Relaxed structures: F-43m GaP(110) on P-3m1 SrMg2As2(0001)

4 cells of GaP(110) on 5 of SrMg2As2(0001), with [1-10] along [1-100]; the film is strained by +1.2% and −0.8% in the plane and −0.2% along its normal. The learned potential PET-MAD placed the film on the substrate, for up to three pairs of terminations. DFT then relaxed up to 6 Å on each side of the interface, with the rest of the substrate held and the rest of the film rigid, and the same atoms of each slab alone.

The interface (30 As, 40 Ga, 30 Mg, 40 P and 15 Sr atoms), relaxed in r2SCAN+rVV10:
155
Lattice="0 7.6245 0 -11.0049 -3.8122 0 0 0 53.76" pbc="T T F"
Mg -8.808 -2.538 7.029
Mg -6.607 1.274 7.029
Mg -2.205 1.274 7.029
Mg -4.406 5.087 7.029
Mg -0.004 5.087 7.029
As -6.606 -1.269 7.615
As -8.807 2.544 7.615
As -4.405 2.544 7.615
As -0.003 2.544 7.615
As -2.204 6.356 7.615
Sr -11.004 -3.808 9.626
Sr -8.803 0.004 9.626
Sr -4.401 0.004 9.626
Sr -6.602 3.816 9.626
Sr -2.2 3.816 9.626
As -8.804 -2.542 11.545
As -6.603 1.271 11.545
As -2.201 1.271 11.545
As -4.402 5.083 11.545
As 0 5.083 11.545
Mg -6.603 -1.271 12.351
Mg -8.804 2.542 12.351
Mg -4.402 2.542 12.351
Mg 0 2.542 12.351
Mg -2.201 6.354 12.351
Mg -8.804 -2.542 14.25
Mg -6.603 1.271 14.25
Mg -2.201 1.271 14.25
Mg -4.402 5.083 14.25
Mg 0 5.083 14.25
As -6.603 -1.271 15.056
As -8.804 2.542 15.056
As -4.402 2.542 15.056
As 0 2.542 15.056
As -2.201 6.354 15.056
Sr -8.804 0 16.995
Sr -4.402 0 16.995
Sr 0 0 16.995
Sr -6.603 3.812 16.995
Sr -2.201 3.812 16.995
As -8.804 -2.542 18.933
As -6.603 1.271 18.933
As -2.201 1.271 18.933
As -4.402 5.083 18.933
As 0 5.083 18.933
Mg -6.603 -1.271 19.74
Mg -8.804 2.542 19.74
Mg -4.402 2.542 19.74
Mg 0 2.542 19.74
Mg -2.201 6.354 19.74
Mg -8.804 -2.542 21.639
Mg -6.603 1.271 21.639
Mg -2.201 1.271 21.639
Mg -4.402 5.083 21.639
Mg 0 5.083 21.639
As -10.989 -1.284 22.446
As -6.612 -1.258 22.44
As -4.411 2.52 22.441
As -2.201 6.369 22.431
As -8.803 2.539 22.461
Sr -4.406 0 24.342
Sr -2.183 3.763 24.319
Sr -0.019 0.018 24.376
Sr -6.63 3.833 24.358
Sr -8.776 -0.001 24.451
As -4.366 5.051 25.903
As -0.112 5.072 26.072
As -8.529 -2.489 26.467
As -2.124 1.284 26.665
As -6.785 1.239 26.831
Mg -2.282 6.254 26.948
Mg -9.118 2.616 26.966
Mg -4.554 2.72 27.071
Mg -10.832 -1.117 27.196
Mg -6.112 -1.289 27.293
Ga -8.375 -2.68 29.223
P -4.037 -0.825 29.191
Ga -2.609 1.094 29.219
P -9.536 -0.686 29.324
Ga -7.979 1.115 29.252
P -9.481 2.937 29.378
P -3.958 2.989 29.432
Ga -2.844 4.923 29.805
P -1.162 1.087 31.137
P -6.723 4.93 31.084
Ga -5.278 -0.846 31.243
P -6.646 1.059 31.195
Ga -10.787 -0.807 31.258
Ga -10.784 3.011 31.28
Ga -5.371 3.016 31.275
P -1.146 4.923 31.327
Ga -8.027 -2.71 33.092
Ga -8.046 1.079 33.121
Ga -2.531 1.102 33.095
P -9.428 -0.821 33.167
P -3.923 -0.804 33.157
P -9.404 3.005 33.169
P -3.947 2.996 33.156
Ga -2.586 4.904 33.2
Ga -10.804 -0.814 35.062
Ga -5.301 -0.814 35.062
P -6.68 1.093 35.062
P -1.178 1.093 35.062
Ga -10.804 2.999 35.062
Ga -5.301 2.999 35.062
P -6.68 4.905 35.062
P -1.178 4.905 35.062
Ga -8.053 -2.72 36.98
P -9.431 -0.813 36.98
P -3.929 -0.813 36.98
Ga -8.053 1.093 36.98
Ga -2.55 1.093 36.98
P -9.431 2.999 36.98
P -3.929 2.999 36.98
Ga -2.55 4.905 36.98
Ga -10.804 -0.814 38.897
Ga -5.301 -0.814 38.897
P -6.68 1.093 38.897
P -1.178 1.093 38.897
Ga -10.804 2.999 38.897
Ga -5.301 2.999 38.897
P -6.68 4.905 38.897
P -1.178 4.905 38.897
Ga -8.053 -2.72 40.815
P -9.431 -0.813 40.815
P -3.929 -0.813 40.815
Ga -8.053 1.093 40.815
Ga -2.55 1.093 40.815
P -9.431 2.999 40.815
P -3.929 2.999 40.815
Ga -2.55 4.905 40.815
Ga -10.817 -0.814 42.707
Ga -5.315 -0.814 42.707
P -6.704 1.093 42.745
P -1.201 1.093 42.745
Ga -10.817 2.998 42.707
Ga -5.315 2.999 42.707
P -6.704 4.905 42.745
P -1.201 4.905 42.745
P -9.431 -0.816 44.634
P -3.929 -0.816 44.634
P -9.431 2.996 44.634
P -3.929 2.996 44.634
Ga -8.053 -2.723 44.716
Ga -8.053 1.09 44.716
Ga -2.551 1.09 44.716
Ga -2.551 4.902 44.716
Ga -5.685 -0.819 46.153
Ga -5.685 2.993 46.153
Ga -0.182 2.993 46.153
Ga -0.182 6.806 46.153
P -6.834 1.087 46.755
P -1.332 1.087 46.755
P -6.834 4.899 46.755
P -1.332 4.899 46.755

The strained slab of F-43m GaP(110) alone (40 Ga and 40 P atoms), relaxed in r2SCAN+rVV10:
80
Lattice="0 7.6245 0 -11.0049 -3.8122 0 0 0 30.72" pbc="T T F"
P -9.585 -0.82 6.543
P -4.083 -0.82 6.543
P -9.585 2.993 6.543
P -4.083 2.992 6.543
Ga -8.437 -2.725 7.146
Ga -8.436 1.087 7.146
Ga -2.934 1.087 7.147
Ga -2.934 4.899 7.147
Ga -10.804 -0.817 8.584
Ga -5.302 -0.817 8.584
Ga -10.804 2.996 8.584
Ga -5.302 2.996 8.584
P -6.681 1.09 8.667
P -1.179 1.089 8.667
P -6.681 4.902 8.667
P -1.179 4.902 8.667
Ga -8.068 -2.72 10.593
P -9.454 -0.814 10.556
P -3.951 -0.814 10.556
Ga -8.067 1.092 10.593
Ga -2.565 1.092 10.593
P -9.454 2.998 10.556
P -3.951 2.998 10.556
Ga -2.565 4.904 10.593
Ga -10.805 -0.814 12.485
Ga -5.302 -0.814 12.485
P -6.681 1.093 12.485
P -1.179 1.093 12.485
Ga -10.805 2.998 12.485
Ga -5.302 2.998 12.485
P -6.681 4.905 12.485
P -1.179 4.905 12.485
Ga -8.053 -2.72 14.402
P -9.432 -0.814 14.402
P -3.93 -0.814 14.402
Ga -8.053 1.092 14.402
Ga -2.551 1.092 14.402
P -9.432 2.999 14.402
P -3.93 2.999 14.402
Ga -2.551 4.904 14.402
Ga -10.805 -0.814 16.32
Ga -5.302 -0.814 16.32
P -6.681 1.093 16.32
P -1.179 1.093 16.32
Ga -10.805 2.998 16.32
Ga -5.302 2.998 16.32
P -6.681 4.905 16.32
P -1.179 4.905 16.32
Ga -8.053 -2.72 18.237
P -9.432 -0.814 18.237
P -3.93 -0.814 18.237
Ga -8.053 1.092 18.237
Ga -2.551 1.092 18.237
P -9.432 2.999 18.237
P -3.93 2.999 18.237
Ga -2.551 4.904 18.237
Ga -10.818 -0.814 20.13
Ga -5.316 -0.814 20.13
Ga -10.818 2.998 20.13
Ga -5.316 2.998 20.13
P -6.705 1.092 20.167
P -1.202 1.092 20.167
P -6.705 4.904 20.167
P -1.202 4.904 20.167
Ga -8.054 -2.723 22.139
P -9.432 -0.817 22.056
P -3.929 -0.817 22.056
Ga -8.054 1.089 22.139
Ga -2.551 1.09 22.139
P -9.432 2.996 22.056
P -3.929 2.996 22.056
Ga -2.551 4.902 22.139
Ga -5.686 -0.819 23.575
Ga -5.686 2.993 23.575
Ga -0.183 2.993 23.575
Ga -0.183 6.805 23.575
P -6.835 1.086 24.177
P -1.333 1.086 24.177
P -6.835 4.899 24.177
P -1.333 4.899 24.177
